Relaxed structures from a DFT study of Cl at the coincidence interface of Ru(0001) with β-Si3N4(0001)

They can include metastable forms and reference structures, such as a clean host or a free molecule. Learned potentials proposed many of the starting structures, and made any amorphous part.

A periodic cell (ClN96Ru149Si72), relaxed in r2SCAN with the first 67 atoms held:
318
Lattice="13.5215 0 0 -6.7608 11.71 0 0 0 24.551" pbc="T T T"
Ru 2.24 0.791 0.638
Ru 4.955 5.45 0.638
Ru -3.128 5.488 0.618
Ru -0.438 5.472 0.638
Ru 6.314 7.772 0.618
Ru -3.189 10.163 0.618
Ru 4.944 0.763 0.735
Ru -0.457 0.888 0.662
Ru -1.814 3.144 0.735
Ru 6.22 3.066 0.662
Ru 9.002 3.11 0.68
Ru 7.588 5.405 0.707
Ru -1.715 7.775 0.707
Ru 0.995 7.759 0.662
Ru 3.627 7.806 0.735
Ru -0.434 10.147 0.68
Ru -5.877 10.243 0.707
Ru 4.95 10.166 0.68
Ru 7.614 0.785 0.839
Ru 10.392 0.82 0.839
Ru 3.578 3.05 0.823
Ru 0.849 3.183 0.823
Ru 2.329 5.48 0.823
Ru -4.508 7.808 0.788
Ru 2.273 10.108 0.839
N 11.282 1.07 21.818
N 2.063 1.39 21.819
N 6.953 1.432 21.818
N 4.525 4.998 21.819
N 0.169 5.326 21.819
N 8.827 5.316 21.804
N -2.257 8.893 21.804
N 2.044 9.211 21.818
N 6.948 9.215 21.804
Si 9.543 3.704 21.879
Si -1.563 5.524 21.944
Si 5.563 6.399 21.944
Si 5.194 9.401 21.879
Si -1.219 10.318 21.879
Si -4.003 11.5 21.944
N 4.497 0.027 22.009
Si 5.221 1.648 21.953
Si -1.186 2.462 21.953
N -2.228 3.9 22.009
Si 2.723 7.603 21.953
N 4.488 7.787 22.009
N 9.013 0.001 23.216
Si 10.805 0.17 23.215
Si 7.971 1.469 23.215
N 8.974 2.833 23.203
N 2.252 3.904 23.213
Si 8.375 6.158 23.232
N -4.508 7.808 23.184
Si -2.761 8.08 23.232
Si 7.904 9.185 23.232
Si 1.502 10.075 23.215
N -0.181 10.261 23.203
N 4.724 10.329 23.203
Si 1.597 2.174 23.281
Si 4.079 4.202 23.281
Si 1.082 5.337 23.281
N -0.166 2.264 23.372
N 4.882 2.631 23.372
N -2.109 6.414 23.38
N 6.606 6.427 23.38
N 2.041 6.818 23.372
N -4.501 10.583 23.38
Ru 10.339 3.919 2.736
Ru 4.983 8.599 2.736
Ru -1.806 10.897 2.737
Ru 0.912 1.537 2.777
Ru 3.592 1.503 2.803
Ru 6.287 1.565 2.785
Ru 11.733 1.574 2.787
Ru -0.496 3.935 2.808
Ru 2.251 3.902 2.818
Ru 4.963 3.923 2.778
Ru 7.648 3.886 2.77
Ru -1.832 6.231 2.847
Ru 0.874 6.242 2.779
Ru 9.012 6.199 2.757
Ru 3.656 6.261 2.81
Ru 6.308 6.268 2.839
Ru -3.118 8.604 2.759
Ru -0.434 8.584 2.764
Ru 2.256 8.564 2.787
Ru 7.623 8.608 2.756
Ru -4.49 10.91 2.843
Ru 6.299 10.942 2.764
Ru 8.992 1.578 2.86
Ru 0.892 10.9 2.864
Ru 3.631 10.935 2.863
Ru 2.242 0.767 4.907
Ru 4.953 0.762 4.931
Ru 7.641 0.772 4.943
Ru 10.365 0.782 4.931
Ru 13.062 0.771 4.924
Ru 0.88 3.106 4.92
Ru 3.606 3.104 4.923
Ru 6.299 3.11 4.919
Ru 9.009 3.135 4.919
Ru 11.702 3.112 4.933
Ru 7.659 5.45 4.9
Ru 10.351 5.445 4.939
Ru -0.461 5.463 4.912
Ru 2.247 5.473 4.925
Ru 4.954 5.456 4.919
Ru -1.806 7.807 4.908
Ru 0.897 7.8 4.927
Ru 3.604 7.809 4.937
Ru 6.297 7.813 4.923
Ru 9.008 7.799 4.904
Ru -3.15 10.136 4.923
Ru -0.476 10.133 4.925
Ru 2.256 10.13 4.934
Ru 4.97 10.125 4.924
Ru 7.646 10.137 4.907
Ru 2.239 3.894 7.034
Ru 9.009 6.245 7.041
Ru -3.18 8.569 7.049
Ru 0.89 1.548 7.085
Ru 9.02 1.55 7.088
Ru 11.732 1.527 7.09
Ru 3.595 1.564 7.088
Ru 6.303 1.568 7.083
Ru -0.447 3.877 7.088
Ru 4.932 3.893 7.079
Ru 7.663 3.884 7.061
Ru 10.364 3.872 7.07
Ru -1.813 6.238 7.09
Ru 0.896 6.236 7.086
Ru 3.58 6.231 7.097
Ru 6.308 6.23 7.072
Ru -0.46 8.586 7.067
Ru 2.228 8.568 7.093
Ru 4.938 8.571 7.078
Ru 7.665 8.554 7.057
Ru -4.521 10.909 7.083
Ru -1.804 10.931 7.069
Ru 0.888 10.925 7.088
Ru 3.599 10.906 7.091
Ru 6.295 10.906 7.071
Ru 7.741 5.408 9.12
Ru 10.383 0.74 9.207
Ru 13.088 0.72 9.247
Ru 2.236 0.779 9.16
Ru 4.946 0.838 9.195
Ru 7.666 0.796 9.208
Ru -1.753 3.057 9.199
Ru 0.883 3.075 9.249
Ru 3.591 3.123 9.23
Ru 8.987 3.111 9.192
Ru 6.309 3.159 9.174
Ru -0.438 5.44 9.154
Ru 4.93 5.43 9.164
Ru 10.324 5.434 9.174
Ru -1.837 7.85 9.153
Ru 0.848 7.795 9.246
Ru 3.528 7.766 9.218
Ru 6.318 7.774 9.171
Ru 8.999 7.772 9.237
Ru -3.158 10.114 9.158
Ru -0.455 10.146 9.211
Ru 2.224 10.133 9.217
Ru 4.94 10.122 9.222
Ru 7.614 10.071 9.158
Ru 2.207 5.473 9.251
Ru 6.398 6.187 11.144
Ru -1.843 6.262 11.104
Ru -4.524 10.86 11.12
Ru 9.075 1.485 11.244
Ru 2.225 3.89 11.238
Ru 10.513 3.873 11.234
Ru 4.909 8.419 11.227
Ru -1.872 11.058 11.212
Ru 11.721 1.401 11.287
Ru 6.444 1.651 11.268
Ru 0.812 6.208 11.345
Ru -3.145 8.584 11.306
Ru -0.566 8.558 11.333
Ru 2.115 8.647 11.288
Ru 7.598 8.571 11.322
Ru 6.38 10.833 11.34
Ru 3.523 10.918 11.268
Ru 0.909 10.995 11.262
Ru 0.964 1.495 11.355
Ru 3.543 1.648 11.362
Ru -0.38 3.877 11.355
Ru 4.801 3.994 11.364
Ru 3.489 6.175 11.39
Ru 9.076 6.154 11.373
Cl 6.965 3.994 12.169
N 2.112 1.41 13.22
N 4.446 5.12 13.234
N 0.19 5.337 13.225
N -2.129 8.77 13.218
N 7.014 9.395 13.227
N 11.332 1.224 13.325
N 6.83 1.34 13.314
Si 5.12 1.536 13.325
Si -1.167 2.598 13.33
Si 9.469 3.838 13.332
N 8.944 5.46 13.327
Si -1.537 5.624 13.292
Si 5.635 6.435 13.302
Si 2.882 7.58 13.339
N 2.176 9.146 13.321
Si 5.302 9.569 13.304
Si -1.135 10.171 13.305
Si -4.044 11.47 13.279
N -2.287 3.992 13.352
N 4.648 7.92 13.366
N -2.248 11.563 13.351
N 2.265 3.923 14.535
N 9.033 0.03 14.553
Si 10.781 0.277 14.632
Si 7.94 1.424 14.609
Si 1.591 2.313 14.626
Si 3.994 4.148 14.615
Si 1.224 5.329 14.626
N -4.481 7.886 14.624
Si -2.726 8.003 14.648
Si 8.005 9.294 14.65
Si 1.615 10.093 14.628
N -0.152 2.524 14.732
N 4.692 2.519 14.701
N 8.944 2.891 14.679
Si 8.345 6.28 14.68
N 6.595 6.402 14.744
N 2.282 6.732 14.732
N -0.143 10.237 14.706
N 4.756 10.388 14.711
N -4.509 10.695 14.749
N -2.002 6.429 14.754
N 4.539 0.03 16.105
N 11.28 1.08 16.118
N 2.047 1.457 16.105
N 6.994 1.46 16.1
Si 5.243 1.653 16.13
Si -1.192 2.496 16.145
Si 9.507 3.746 16.118
N -2.244 3.918 16.109
N 4.531 4.958 16.097
N 0.245 5.355 16.101
N 8.805 5.367 16.123
Si -1.515 5.533 16.147
Si 5.563 6.398 16.145
Si 2.761 7.637 16.149
N 4.52 7.832 16.113
N -2.225 8.874 16.101
N 2.06 9.255 16.116
N 6.992 9.278 16.096
Si 5.236 9.457 16.119
Si -1.183 10.299 16.119
Si -3.983 11.559 16.148
N 9.024 0.02 17.53
Si 10.781 0.212 17.539
Si 7.98 1.446 17.532
Si 1.552 2.307 17.543
N 9.006 2.888 17.548
N 2.268 3.922 17.527
Si 4.024 4.11 17.536
Si 1.224 5.347 17.541
N -4.497 7.83 17.535
Si -2.738 8.014 17.532
Si 7.984 9.258 17.531
Si 1.555 10.111 17.541
N -0.208 2.477 17.585
N 4.756 2.502 17.574
Si 8.308 6.214 17.551
N -2.002 6.402 17.581
N 6.545 6.381 17.587
N 2.25 6.785 17.583
N -0.206 10.285 17.558
N 4.749 10.309 17.556
N -4.504 10.698 17.576
N 4.512 0.016 19.027
N 11.294 1.048 18.984
N 2.025 1.435 18.985
N 6.989 1.464 18.974
Si 5.229 1.633 19.02
Si -1.201 2.488 19.028
Si 9.52 3.727 18.99
N -2.244 3.917 19.029
N 4.528 4.951 18.985
N 8.783 5.337 18.98
N 0.23 5.36 18.983
Si -1.53 5.532 19.022
Si 5.553 6.392 19.026
Si 2.753 7.628 19.03
N 4.512 7.817 19.032
N -2.23 8.856 18.973
N 2.02 9.237 18.983
N 6.989 9.27 18.967
Si 5.226 9.434 18.989
Si -1.205 10.299 18.99
Si -4.003 11.536 19.024
N 9.016 0.007 20.439
Si 10.779 0.187 20.406
Si 7.978 1.443 20.406
Si 1.542 2.293 20.421
N 9.022 2.871 20.417
N 2.256 3.91 20.444
Si 4.015 4.099 20.416
Si 1.212 5.337 20.419
Si 8.299 6.202 20.405
N -4.505 7.814 20.422
Si -2.75 7.998 20.396
Si 7.978 9.241 20.398
Si 1.531 10.1 20.41
N -0.227 10.289 20.423
N 4.735 10.28 20.421
N -0.213 2.469 20.474
N 4.74 2.491 20.468
N -2.026 6.388 20.468
N 6.543 6.382 20.471
N 2.242 6.769 20.47
N -4.509 10.672 20.465

A periodic cell (ClN96Ru149Si72), relaxed in r2SCAN with the first 67 atoms held:
318
Lattice="13.5215 0 0 -6.7608 11.71 0 0 0 24.551" pbc="T T T"
Ru 2.24 0.791 0.638
Ru 4.955 5.45 0.638
Ru -3.128 5.488 0.618
Ru -0.438 5.472 0.638
Ru 6.314 7.772 0.618
Ru -3.189 10.163 0.618
Ru 4.944 0.763 0.735
Ru -0.457 0.888 0.662
Ru -1.814 3.144 0.735
Ru 6.22 3.066 0.662
Ru 9.002 3.11 0.68
Ru 7.588 5.405 0.707
Ru -1.715 7.775 0.707
Ru 0.995 7.759 0.662
Ru 3.627 7.806 0.735
Ru -0.434 10.147 0.68
Ru -5.877 10.243 0.707
Ru 4.95 10.166 0.68
Ru 7.614 0.785 0.839
Ru 10.392 0.82 0.839
Ru 3.578 3.05 0.823
Ru 0.849 3.183 0.823
Ru 2.329 5.48 0.823
Ru -4.508 7.808 0.788
Ru 2.273 10.108 0.839
N 11.282 1.07 21.818
N 2.063 1.39 21.819
N 6.953 1.432 21.818
N 4.525 4.998 21.819
N 0.169 5.326 21.819
N 8.827 5.316 21.804
N -2.257 8.893 21.804
N 2.044 9.211 21.818
N 6.948 9.215 21.804
Si 9.543 3.704 21.879
Si -1.563 5.524 21.944
Si 5.563 6.399 21.944
Si 5.194 9.401 21.879
Si -1.219 10.318 21.879
Si -4.003 11.5 21.944
N 4.497 0.027 22.009
Si 5.221 1.648 21.953
Si -1.186 2.462 21.953
N -2.228 3.9 22.009
Si 2.723 7.603 21.953
N 4.488 7.787 22.009
N 9.013 0.001 23.216
Si 10.805 0.17 23.215
Si 7.971 1.469 23.215
N 8.974 2.833 23.203
N 2.252 3.904 23.213
Si 8.375 6.158 23.232
N -4.508 7.808 23.184
Si -2.761 8.08 23.232
Si 7.904 9.185 23.232
Si 1.502 10.075 23.215
N -0.181 10.261 23.203
N 4.724 10.329 23.203
Si 1.597 2.174 23.281
Si 4.079 4.202 23.281
Si 1.082 5.337 23.281
N -0.166 2.264 23.372
N 4.882 2.631 23.372
N -2.109 6.414 23.38
N 6.606 6.427 23.38
N 2.041 6.818 23.372
N -4.501 10.583 23.38
Ru 10.34 3.924 2.734
Ru 4.982 8.604 2.734
Ru -1.807 10.903 2.735
Ru 0.911 1.544 2.78
Ru 3.592 1.512 2.807
Ru 6.289 1.571 2.787
Ru 11.737 1.581 2.785
Ru -0.494 3.941 2.808
Ru 2.251 3.908 2.82
Ru 4.965 3.929 2.779
Ru 7.647 3.893 2.759
Ru -1.829 6.238 2.842
Ru 0.877 6.247 2.781
Ru 9.01 6.205 2.754
Ru 3.653 6.27 2.81
Ru 6.308 6.275 2.842
Ru -3.119 8.611 2.755
Ru -0.433 8.59 2.76
Ru 2.258 8.566 2.785
Ru 7.622 8.617 2.756
Ru -4.493 10.92 2.845
Ru 6.299 10.951 2.759
Ru 8.992 1.586 2.86
Ru 0.891 10.905 2.86
Ru 3.63 10.942 2.871
Ru 2.242 0.782 4.913
Ru 4.953 0.78 4.931
Ru 7.637 0.785 4.939
Ru 10.365 0.8 4.929
Ru 13.06 0.787 4.941
Ru 0.881 3.12 4.929
Ru 3.609 3.12 4.927
Ru 6.301 3.124 4.921
Ru 11.704 3.127 4.931
Ru 9.01 3.152 4.919
Ru -0.457 5.473 4.908
Ru 2.247 5.485 4.929
Ru 4.955 5.471 4.911
Ru 7.661 5.465 4.902
Ru 10.349 5.46 4.917
Ru -1.806 7.821 4.901
Ru 0.896 7.808 4.923
Ru 6.297 7.823 4.919
Ru 9.007 7.813 4.902
Ru -0.478 10.145 4.921
Ru 2.257 10.137 4.931
Ru 4.968 10.139 4.923
Ru -3.15 10.15 4.919
Ru 7.646 10.155 4.907
Ru 3.602 7.823 4.952
Ru 2.246 3.912 7.047
Ru 9.012 6.271 7.037
Ru -3.179 8.594 7.04
Ru 0.884 1.573 7.104
Ru 3.597 1.589 7.093
Ru 6.301 1.593 7.089
Ru 9.004 1.58 7.065
Ru 11.728 1.562 7.088
Ru -0.443 3.895 7.095
Ru 4.942 3.909 7.086
Ru 7.658 3.918 7.054
Ru 10.373 3.901 7.065
Ru 0.901 6.25 7.092
Ru -1.807 6.262 7.075
Ru 3.578 6.253 7.102
Ru 6.306 6.25 7.077
Ru -0.46 8.6 7.06
Ru 2.228 8.586 7.093
Ru 4.931 8.603 7.074
Ru 7.668 8.584 7.051
Ru -4.521 10.935 7.085
Ru 0.885 10.939 7.067
Ru 3.597 10.929 7.095
Ru 6.292 10.935 7.068
Ru -1.805 10.952 7.064
Ru 10.366 0.785 9.144
Ru 7.713 5.476 9.142
Ru 10.346 5.483 9.142
Ru 6.318 7.821 9.136
Ru -1.839 7.873 9.143
Ru 2.239 0.811 9.164
Ru 7.657 0.8 9.178
Ru 4.944 0.86 9.202
Ru -1.756 3.086 9.218
Ru 9.006 3.14 9.174
Ru 6.311 3.175 9.231
Ru -0.436 5.463 9.159
Ru 4.93 5.459 9.16
Ru 0.848 7.808 9.242
Ru 3.526 7.806 9.24
Ru 9.01 7.811 9.229
Ru -3.158 10.144 9.153
Ru 2.244 10.139 9.174
Ru 7.616 10.105 9.155
Ru -0.459 10.161 9.19
Ru 4.929 10.163 9.203
Ru 13.055 0.738 9.272
Ru 0.888 3.098 9.271
Ru 3.624 3.147 9.267
Ru 2.213 5.489 9.272
Ru -1.847 6.287 11.111
Ru 6.349 6.282 11.106
Ru -4.526 10.889 11.111
Ru 8.938 1.679 11.232
Ru 10.481 3.917 11.217
Ru 4.922 8.455 11.227
Ru -1.845 11.04 11.213
Ru 0.839 11 11.243
Ru 11.674 1.364 11.336
Ru 6.392 1.656 11.274
Ru 2.246 3.904 11.263
Ru 7.705 3.994 11.291
Ru 9.037 6.192 11.309
Ru -3.121 8.637 11.312
Ru -0.559 8.587 11.316
Ru 2.103 8.633 11.315
Ru 7.603 8.592 11.302
Ru 6.431 10.857 11.341
Ru 0.955 1.496 11.363
Ru 3.55 1.661 11.389
Ru -0.367 3.872 11.388
Ru 4.965 3.99 11.352
Ru 0.826 6.243 11.359
Ru 3.54 6.173 11.379
Cl 3.133 11.315 11.786
N 2.111 1.38 13.228
N 4.526 5.012 13.221
N 0.171 5.298 13.218
N 8.693 5.27 13.23
N -2.143 8.763 13.227
N 7.058 9.336 13.234
N 6.83 1.353 13.328
Si 5.125 1.534 13.337
Si -1.153 2.623 13.345
Si 9.402 3.703 13.316
Si -1.565 5.588 13.28
Si 5.649 6.358 13.285
Si 2.884 7.537 13.345
N 2.129 9.066 13.34
Si 5.358 9.49 13.319
Si -1.14 10.155 13.319
Si -4.036 11.44 13.286
N 11.437 1.203 13.372
N 11.169 3.972 13.357
N 4.655 7.859 13.359
N -2.243 11.553 13.359
N 2.276 3.897 14.519
Si 10.799 0.244 14.637
Si 7.937 1.37 14.635
Si 1.597 2.291 14.63
Si 4.009 4.105 14.62
Si 1.219 5.291 14.622
Si 8.302 6.189 14.642
N -4.482 7.789 14.591
Si -2.732 7.962 14.643
Si 1.613 10.052 14.64
N 2.277 11.698 14.604
N -0.135 2.547 14.75
N 4.683 2.481 14.726
N 8.958 2.812 14.713
N -2.022 6.384 14.746
N 6.577 6.365 14.746
N 2.297 6.676 14.738
Si 8.028 9.226 14.655
N -0.144 10.219 14.716
N 4.765 10.341 14.692
N -4.492 10.639 14.752
N 11.298 1.045 16.123
N 2.042 1.424 16.106
N 6.985 1.42 16.12
Si 5.237 1.617 16.147
Si -1.184 2.469 16.15
Si 9.515 3.699 16.123
N -2.242 3.885 16.114
N 4.529 4.929 16.098
N 0.242 5.337 16.099
N 8.798 5.316 16.097
Si -1.519 5.501 16.145
Si 5.554 6.371 16.144
N 4.517 7.804 16.114
N -2.231 8.839 16.094
N 2.054 9.216 16.126
N 7.001 9.236 16.095
Si 5.24 9.425 16.116
Si -1.188 10.268 16.123
N -2.228 11.705 16.116
Si 2.76 7.602 16.151
Si -3.986 11.524 16.151
Si 10.784 0.188 17.543
Si 7.979 1.417 17.544
Si 1.551 2.283 17.543
N 2.265 3.899 17.522
Si 4.022 4.087 17.538
Si 1.222 5.325 17.542
Si 8.309 6.184 17.53
N -4.496 7.8 17.523
Si -2.738 7.987 17.53
Si 7.985 9.229 17.535
Si 1.556 10.085 17.545
N 2.266 11.704 17.545
N -0.206 2.456 17.591
N 4.75 2.479 17.583
N 9.009 2.858 17.559
N -2.005 6.375 17.577
N 6.545 6.355 17.58
N 2.252 6.759 17.589
N -0.208 10.257 17.56
N 4.755 10.285 17.55
N -4.508 10.672 17.583
N 4.511 -0.001 19.032
N 11.296 1.031 18.985
N 2.025 1.419 18.988
N 6.987 1.448 18.983
Si 5.227 1.617 19.028
Si -1.2 2.472 19.03
Si 9.521 3.71 18.992
N -2.244 3.901 19.031
N 4.528 4.936 18.983
N 0.229 5.346 18.984
N 8.784 5.321 18.971
Si -1.531 5.516 19.023
Si 5.556 6.375 19.022
Si 2.755 7.611 19.031
N 4.513 7.8 19.031
N -2.232 8.838 18.968
N 2.021 9.219 18.988
N 6.99 9.25 18.969
Si 5.227 9.417 18.989
Si -1.206 10.282 18.991
Si -4.004 11.519 19.026
N 9.017 -0.001 20.444
Si 10.78 0.179 20.409
Si 7.979 1.435 20.41
Si 1.542 2.286 20.419
N 9.022 2.864 20.422
N 2.256 3.903 20.442
Si 4.014 4.093 20.417
Si 1.212 5.33 20.42
Si 8.3 6.194 20.397
N -4.505 7.806 20.419
Si -2.749 7.991 20.397
Si 7.979 9.232 20.4
Si 1.531 10.093 20.41
N -0.228 10.28 20.422
N 4.736 10.272 20.418
N -0.213 2.462 20.474
N 4.739 2.485 20.47
N -2.027 6.38 20.466
N 6.543 6.372 20.468
N 2.243 6.76 20.474
N -4.509 10.664 20.469

A periodic cell (ClN96Ru149Si72), relaxed in r2SCAN with the first 67 atoms held:
318
Lattice="13.5215 0 0 -6.7608 11.71 0 0 0 24.551" pbc="T T T"
Ru 2.24 0.791 0.638
Ru 4.955 5.45 0.638
Ru -3.128 5.488 0.618
Ru -0.438 5.472 0.638
Ru 6.314 7.772 0.618
Ru -3.189 10.163 0.618
Ru 4.944 0.763 0.735
Ru -0.457 0.888 0.662
Ru -1.814 3.144 0.735
Ru 6.22 3.066 0.662
Ru 9.002 3.11 0.68
Ru 7.588 5.405 0.707
Ru -1.715 7.775 0.707
Ru 0.995 7.759 0.662
Ru 3.627 7.806 0.735
Ru -0.434 10.147 0.68
Ru -5.877 10.243 0.707
Ru 4.95 10.166 0.68
Ru 7.614 0.785 0.839
Ru 10.392 0.82 0.839
Ru 3.578 3.05 0.823
Ru 0.849 3.183 0.823
Ru 2.329 5.48 0.823
Ru -4.508 7.808 0.788
Ru 2.273 10.108 0.839
N 11.282 1.07 21.818
N 2.063 1.39 21.819
N 6.953 1.432 21.818
N 4.525 4.998 21.819
N 0.169 5.326 21.819
N 8.827 5.316 21.804
N -2.257 8.893 21.804
N 2.044 9.211 21.818
N 6.948 9.215 21.804
Si 9.543 3.704 21.879
Si -1.563 5.524 21.944
Si 5.563 6.399 21.944
Si 5.194 9.401 21.879
Si -1.219 10.318 21.879
Si -4.003 11.5 21.944
N 4.497 0.027 22.009
Si 5.221 1.648 21.953
Si -1.186 2.462 21.953
N -2.228 3.9 22.009
Si 2.723 7.603 21.953
N 4.488 7.787 22.009
N 9.013 0.001 23.216
Si 10.805 0.17 23.215
Si 7.971 1.469 23.215
N 8.974 2.833 23.203
N 2.252 3.904 23.213
Si 8.375 6.158 23.232
N -4.508 7.808 23.184
Si -2.761 8.08 23.232
Si 7.904 9.185 23.232
Si 1.502 10.075 23.215
N -0.181 10.261 23.203
N 4.724 10.329 23.203
Si 1.597 2.174 23.281
Si 4.079 4.202 23.281
Si 1.082 5.337 23.281
N -0.166 2.264 23.372
N 4.882 2.631 23.372
N -2.109 6.414 23.38
N 6.606 6.427 23.38
N 2.041 6.818 23.372
N -4.501 10.583 23.38
Ru 10.337 3.923 2.735
Ru 4.982 8.603 2.735
Ru -1.808 10.901 2.734
Ru 0.912 1.544 2.775
Ru 3.593 1.509 2.805
Ru 6.285 1.574 2.787
Ru 11.732 1.581 2.784
Ru -0.496 3.943 2.803
Ru 2.251 3.907 2.818
Ru 4.965 3.929 2.777
Ru 7.646 3.892 2.758
Ru -1.832 6.238 2.844
Ru 0.873 6.247 2.778
Ru 9.006 6.205 2.755
Ru 3.655 6.266 2.803
Ru -3.123 8.609 2.757
Ru -0.436 8.588 2.762
Ru 2.256 8.566 2.786
Ru 7.623 8.614 2.754
Ru -4.491 10.917 2.843
Ru 6.297 10.949 2.758
Ru 8.989 1.586 2.859
Ru 6.31 6.273 2.852
Ru 0.889 10.903 2.859
Ru 3.63 10.94 2.858
Ru 2.241 0.781 4.904
Ru 4.954 0.774 4.931
Ru 7.635 0.783 4.924
Ru 10.362 0.799 4.922
Ru 13.06 0.787 4.914
Ru 0.879 3.121 4.917
Ru 3.608 3.116 4.921
Ru 6.301 3.123 4.936
Ru 9.004 3.146 4.919
Ru 11.697 3.127 4.926
Ru -0.463 5.473 4.907
Ru 2.242 5.486 4.92
Ru 4.956 5.468 4.911
Ru 7.655 5.46 4.907
Ru 10.345 5.46 4.919
Ru -1.811 7.82 4.906
Ru 0.892 7.811 4.924
Ru 3.6 7.817 4.945
Ru 6.293 7.823 4.915
Ru 9.003 7.807 4.924
Ru -3.152 10.145 4.92
Ru -0.482 10.142 4.919
Ru 2.252 10.136 4.925
Ru 4.964 10.137 4.917
Ru 7.646 10.149 4.902
Ru 2.239 3.911 7.037
Ru 8.999 6.261 7.049
Ru 7.654 8.579 7.044
Ru 6.295 10.938 7.044
Ru 0.89 1.575 7.077
Ru 3.597 1.584 7.083
Ru 6.297 1.59 7.089
Ru 9.005 1.564 7.069
Ru 11.724 1.557 7.065
Ru -0.446 3.898 7.08
Ru 4.937 3.911 7.083
Ru 7.653 3.918 7.064
Ru 10.367 3.895 7.065
Ru 3.578 6.245 7.082
Ru 6.298 6.248 7.088
Ru -1.817 6.26 7.079
Ru 0.89 6.253 7.085
Ru -3.19 8.586 7.061
Ru -0.468 8.602 7.065
Ru 2.22 8.587 7.088
Ru 4.936 8.591 7.078
Ru -4.522 10.933 7.075
Ru -1.809 10.945 7.065
Ru 0.881 10.936 7.074
Ru 3.582 10.934 7.066
Ru 10.34 5.473 9.141
Ru 6.291 7.797 9.143
Ru -3.174 10.142 9.148
Ru 7.613 10.115 9.128
Ru -0.443 0.772 9.222
Ru 2.238 0.809 9.155
Ru 7.646 0.797 9.189
Ru 10.359 0.781 9.188
Ru 4.944 0.855 9.205
Ru -1.755 3.084 9.193
Ru 0.886 3.098 9.247
Ru 3.606 3.141 9.236
Ru 9.012 3.12 9.166
Ru 6.297 3.177 9.237
Ru -0.451 5.465 9.161
Ru 2.205 5.491 9.245
Ru 4.948 5.478 9.159
Ru 7.67 5.485 9.157
Ru 0.836 7.815 9.244
Ru 3.532 7.764 9.205
Ru -1.842 7.868 9.151
Ru -0.458 10.165 9.21
Ru 2.217 10.155 9.197
Ru 4.934 10.178 9.162
Ru 8.976 7.791 9.259
Ru -1.869 6.289 11.115
Ru -4.543 10.875 11.11
Ru 9.004 1.584 11.21
Ru 2.24 3.919 11.237
Ru 10.484 3.891 11.212
Ru 4.821 8.612 11.198
Ru 3.573 10.902 11.212
Ru -1.9 11.041 11.214
Ru 11.701 1.427 11.274
Ru 6.412 1.642 11.279
Ru 7.745 3.875 11.256
Ru 4.937 3.962 11.308
Ru 3.486 6.206 11.333
Ru -3.123 8.65 11.31
Ru -0.571 8.582 11.332
Ru 2.117 8.677 11.281
Ru 7.612 8.71 11.316
Ru 6.343 10.905 11.253
Ru 0.92 11.002 11.256
Ru 0.962 1.521 11.358
Ru 3.576 1.698 11.373
Ru -0.356 3.89 11.362
Ru 0.823 6.221 11.352
Ru 9.139 6.152 11.379
Cl 6.744 6.506 11.762
N 2.122 1.396 13.216
N 4.62 5.007 13.219
N 0.18 5.292 13.222
N -2.122 8.768 13.222
N 11.374 1.184 13.325
N 6.835 1.365 13.321
Si 5.127 1.535 13.331
Si -1.166 2.585 13.323
Si 9.415 3.733 13.333
N 11.187 3.954 13.349
N 8.787 5.317 13.315
Si -1.553 5.578 13.28
Si 2.836 7.534 13.315
N 4.628 7.839 13.326
N 2.154 9.099 13.328
N 7.018 9.312 13.289
Si 5.329 9.505 13.32
Si -1.129 10.172 13.305
Si -4.043 11.45 13.276
N -2.245 11.558 13.353
Si 5.564 6.393 13.488
N 2.301 3.909 14.509
N 2.28 11.704 14.543
Si 10.794 0.24 14.62
Si 7.942 1.383 14.623
Si 1.605 2.299 14.618
Si 4.04 4.108 14.617
Si 1.227 5.292 14.62
N -4.468 7.819 14.617
Si -2.713 7.972 14.641
Si 1.618 10.062 14.625
N -0.139 2.524 14.727
N 4.696 2.483 14.725
N 8.96 2.825 14.719
Si 8.353 6.217 14.699
N -2.012 6.387 14.744
N 2.29 6.691 14.731
Si 8.02 9.242 14.671
N -0.138 10.23 14.708
N 4.754 10.336 14.71
N -4.499 10.656 14.748
N 6.604 6.393 14.817
N 4.538 0 16.113
N 11.296 1.046 16.109
N 2.05 1.436 16.099
N 6.995 1.421 16.113
Si 5.246 1.618 16.145
Si -1.181 2.467 16.137
Si 9.522 3.701 16.133
N -2.235 3.887 16.111
N 4.545 4.935 16.107
N 0.25 5.33 16.097
N 8.812 5.324 16.138
Si -1.511 5.503 16.143
Si 2.761 7.611 16.146
N 4.524 7.804 16.124
N -2.216 8.843 16.094
N 2.058 9.225 16.116
N 7.003 9.246 16.116
Si 5.246 9.432 16.127
Si -1.18 10.275 16.118
Si -3.983 11.533 16.146
Si 5.563 6.379 16.209
Si 10.788 0.192 17.535
Si 7.984 1.42 17.541
Si 1.555 2.286 17.539
N 2.271 3.902 17.522
Si 4.026 4.086 17.544
Si 1.227 5.327 17.541
N -4.489 7.808 17.536
Si -2.729 7.992 17.529
Si 7.991 9.239 17.546
Si 1.558 10.089 17.539
N 2.27 11.707 17.528
N -0.203 2.455 17.582
N 4.759 2.481 17.581
N 9.014 2.859 17.565
Si 8.323 6.192 17.563
N -1.997 6.378 17.575
N 6.558 6.361 17.621
N 2.255 6.765 17.584
N -0.203 10.263 17.557
N 4.756 10.288 17.558
N -4.501 10.68 17.581
N 4.516 0.002 19.03
N 11.297 1.034 18.98
N 2.028 1.423 18.986
N 6.992 1.448 18.981
Si 5.232 1.618 19.028
Si -1.197 2.473 19.024
Si 9.526 3.71 18.999
N -2.239 3.902 19.029
N 4.529 4.938 18.988
N 0.233 5.347 18.982
N 8.794 5.322 18.99
Si -1.527 5.518 19.022
Si 5.554 6.377 19.047
Si 2.755 7.614 19.03
N 4.515 7.802 19.037
N -2.226 8.841 18.968
N 2.023 9.223 18.984
N 6.993 9.256 18.976
Si 5.23 9.421 18.994
Si -1.201 10.285 18.989
Si -3.999 11.524 19.026
N 9.019 0 20.438
Si 10.781 0.182 20.407
Si 7.981 1.434 20.411
Si 1.542 2.286 20.419
N 9.024 2.862 20.424
N 2.256 3.903 20.442
Si 4.013 4.092 20.42
Si 1.213 5.33 20.421
Si 8.304 6.198 20.407
N -4.502 7.809 20.422
Si -2.746 7.993 20.397
Si 7.981 9.236 20.404
Si 1.532 10.093 20.409
N -0.226 10.281 20.422
N 4.736 10.274 20.42
N -0.212 2.461 20.471
N 4.741 2.485 20.469
N -2.024 6.382 20.464
N 6.547 6.375 20.48
N 2.243 6.762 20.471
N -4.506 10.667 20.467
